Relaxed structures: NaSbO3/BiGaO3 on SrTiO3(001)

Each layer is strained to the substrate's lattice, and an alloy is one ordered cell. In a superlattice, the layers' middles were held while the interfaces relaxed.

A superlattice of the two layers (Bi11Ga11Na13O72Sb13), relaxed in r2SCAN:
120
Lattice="5.524 0 0 0 5.524 0 0 0 45.9487" pbc="T T T"
O 3.92 1.271 0.405
O 4.297 4.003 0.402
O 0.407 0.176 1.891
Bi 5.485 2.449 1.909
O 2.31 2.905 1.919
Bi 2.849 5.314 1.944
O 3.93 1.22 3.519
O 4.296 4.005 3.512
Ga 5.518 5.519 3.844
Ga 2.774 2.788 3.876
O 1.153 1.613 4.167
O 1.581 4.357 4.191
Bi 2.738 0.234 5.771
O 3.235 2.634 5.782
Bi 0.058 2.987 5.765
O 5.048 5.417 5.776
O 1.127 1.618 7.351
O 1.635 4.38 7.351
Ga 0 0 7.687
Ga 2.762 2.762 7.687
O 3.889 1.144 8.023
O 4.397 3.906 8.023
O 0.48 0.124 9.609
Bi 5.487 2.531 9.609
O 2.282 2.886 9.609
Bi 2.799 5.293 9.609
O 3.889 1.144 11.194
O 4.397 3.906 11.194
Ga 0 0 11.53
Ga 2.762 2.762 11.53
O 1.127 1.618 11.866
O 1.635 4.38 11.866
Bi 2.725 0.231 13.452
O 3.242 2.638 13.452
Bi 0.037 2.993 13.452
O 5.044 5.4 13.452
O 1.101 1.631 15.04
O 1.618 4.38 15.031
Ga 2.769 2.775 15.373
Ga 5.515 5.512 15.359
O 3.842 1.118 15.677
O 4.347 3.944 15.717
O 0.47 0.146 17.265
Bi 0.03 2.482 17.314
O 2.31 2.866 17.282
Bi 2.832 5.317 17.26
O 3.946 1.171 18.82
O 4.4 3.879 18.997
Ga 0.013 0.023 19.218
Ga 2.763 2.732 19.213
O 1.09 1.641 19.405
O 1.508 4.283 19.567
Bi 0.087 3.055 20.871
Na 2.728 0.17 20.988
O 3.176 2.601 21.159
O 5.064 5.417 21.179
O 1.195 1.558 22.738
O 1.571 4.306 22.68
Sb 5.513 0.008 23.079
Sb 2.793 2.742 23.069
O 4.364 3.933 23.426
O 3.957 1.187 23.478
O 0.518 0.098 24.972
Na 5.493 2.576 24.994
O 2.271 2.892 24.966
Na 2.817 5.327 24.995
O 3.941 1.18 26.528
O 4.359 3.943 26.526
Sb 2.769 2.761 26.873
Sb 0.008 5.522 26.876
O 1.173 1.585 27.213
O 1.6 4.345 27.224
Na 2.722 0.187 28.786
O 3.26 2.641 28.776
Na 0.048 2.948 28.783
O 5.032 5.405 28.776
O 1.167 1.585 30.336
O 1.595 4.347 30.336
Sb 0 0 30.681
Sb 2.762 2.762 30.681
O 3.929 1.177 31.026
O 4.357 3.939 31.026
O 0.491 0.118 32.589
Na 5.479 2.575 32.589
O 2.271 2.88 32.589
Na 2.807 5.337 32.589
O 3.929 1.177 34.153
O 4.357 3.939 34.153
Sb 0 0 34.498
Sb 2.762 2.762 34.498
O 1.167 1.585 34.843
O 1.595 4.347 34.843
Na 2.717 0.187 36.406
O 3.253 2.644 36.406
Na 0.045 2.949 36.406
O 5.033 5.406 36.406
O 1.167 1.576 37.964
O 1.592 4.34 37.962
Sb 2.76 2.756 38.309
Sb 0 5.517 38.321
O 3.928 1.171 38.656
O 4.354 3.932 38.656
O 0.492 0.105 40.232
Na 5.475 2.557 40.217
O 2.258 2.871 40.206
Na 2.808 5.327 40.219
O 3.932 1.164 41.771
O 4.357 3.918 41.773
Sb 2.765 2.743 42.101
Sb 0.001 5.506 42.153
O 1.189 1.563 42.481
O 1.603 4.314 42.479
Na 2.776 0.159 43.975
O 3.26 2.61 44.016
Na 0.019 2.945 43.975
O 5.066 5.384 44.035
O 1.057 1.759 45.736
O 1.726 4.494 45.71
Ga 0.073 5.51 45.833
Sb 2.721 2.806 45.872
